Relaxed crystal structures

Ag3MnCl6 (P21/c), relaxed in HSE06:
{"group": "P2_1/c", "cell": {"a": 6.481, "b": 7.19, "c": 11.771, "beta": 117.56}, "sites": [["Ag", "2a", 0, 0, 0], ["Ag", "4e", 0.1698, 0.0724, 0.7339], ["Mn", "2d", 0.5, 0, 0.5], ["Cl", "4e", 0.1893, 0.1939, 0.4374], ["Cl", "4e", 0.1881, 0.704, 0.4013], ["Cl", "4e", 0.482, 0.0363, 0.3024]]}

Cs2AgMnCl6 (I4/mmm), relaxed in HSE06:
{"group": "I4/mmm", "cell": {"a": 7.189, "c": 11.042}, "sites": [["Cs", "4d", 0, 0.5, 0.25], ["Ag", "2a", 0, 0, 0], ["Mn", "2b", 0, 0, 0.5], ["Cl", "4e", 0, 0, 0.2855], ["Cl", "8h", 0.2455, 0.2455, 0]]}

Cs2AgMnCl6 (I4/mmm), relaxed in HSE06:
{"group": "I4/mmm", "cell": {"a": 7.499, "c": 10.408}, "sites": [["Cs", "4d", 0, 0.5, 0.25], ["Ag", "2a", 0, 0, 0], ["Mn", "2b", 0, 0, 0.5], ["Cl", "4e", 0, 0, 0.236], ["Cl", "8h", 0.2838, 0.2838, 0]]}

AgVCl5 (C2/c), relaxed in HSE06:
{"group": "C2/c", "cell": {"a": 10.294, "b": 17.682, "c": 6.878, "beta": 117.27}, "sites": [["Ag", "4a", 0, 0, 0], ["V", "4e", 0, 0.3517, 0.25], ["Cl", "4e", 0, 0.9085, 0.25], ["Cl", "8f", 0.113, 0.2836, 0.1232], ["Cl", "8f", 0.1597, 0.4213, 0.4978]]}

AgVCl5 (P-1), relaxed in HSE06:
{"group": "P-1", "cell": {"a": 6.62, "b": 7.715, "c": 8.844, "alpha": 105.64, "beta": 75.42, "gamma": 80.98}, "sites": [["Ag", "2i", 0.6946, 0.6516, 0.5417], ["V", "2i", 0.9012, 0.1924, 0.1853], ["Cl", "2i", 0.8504, 0.1014, 0.9179], ["Cl", "2i", 0.6336, 0.4686, 0.2678], ["Cl", "2i", 0.9568, 0.2524, 0.4426], ["Cl", "2i", 0.1449, 0.3292, 0.0977], ["Cl", "2i", 0.6392, 0.0546, 0.2766]]}

AgVCl5 (P-1), relaxed in r2SCAN:
{"group": "P-1", "cell": {"a": 6.405, "b": 6.895, "c": 8.321, "alpha": 103.91, "beta": 70.84, "gamma": 90.43}, "sites": [["Ag", "2i", 0.7496, 0.8167, 0.4554], ["V", "2i", 0.9037, 0.2061, 0.1965], ["Cl", "2i", 0.896, 0.128, 0.9015], ["Cl", "2i", 0.6778, 0.4857, 0.267], ["Cl", "2i", 0.888, 0.2397, 0.486], ["Cl", "2i", 0.2153, 0.3386, 0.1269], ["Cl", "2i", 0.5848, 0.02, 0.2655]]}

Ag2NiCl4 (Cmmm), relaxed in HSE06:
{"group": "Cmmm", "cell": {"a": 8.279, "b": 10.989, "c": 3.633}, "sites": [["Ag", "4e", 0.25, 0.25, 0], ["Ni", "2c", 0.5, 0, 0.5], ["Cl", "4g", 0.3012, 0, 0], ["Cl", "4j", 0, 0.2796, 0.5]]}

Ag2NiCl4 (Imma), relaxed in HSE06:
{"group": "Imma", "cell": {"a": 7.551, "b": 7.416, "c": 11.585}, "sites": [["Ni", "4a", 0, 0, 0], ["Ag", "4d", 0.25, 0.25, 0.75], ["Ag", "4e", 0, 0.25, 0.3636], ["Cl", "8h", 0, -0.0028, 0.2062], ["Cl", "8i", 0.2186, 0.25, 0.0005]]}

Rb2AgVCl6 (P-3m1), relaxed in HSE06:
{"group": "P-3m1", "cell": {"a": 7.187, "c": 6.612}, "sites": [["Rb", "2d", "1/3", "2/3", 0.306], ["Ag", "1a", 0, 0, 0], ["V", "1b", 0, 0, 0.5], ["Cl", "6i", 0.1579, 0.8421, 0.7085]]}

Rb2AgVCl6 (I4/m), relaxed in HSE06:
{"group": "I4/m", "cell": {"a": 7.186, "c": 10.41}, "sites": [["Rb", "4d", 0, 0.5, 0.25], ["V", "2a", 0, 0, 0], ["Ag", "2b", 0, 0, 0.5], ["Cl", "4e", 0, 0, 0.2302], ["Cl", "8h", 0.2006, 0.2662, 0]]}
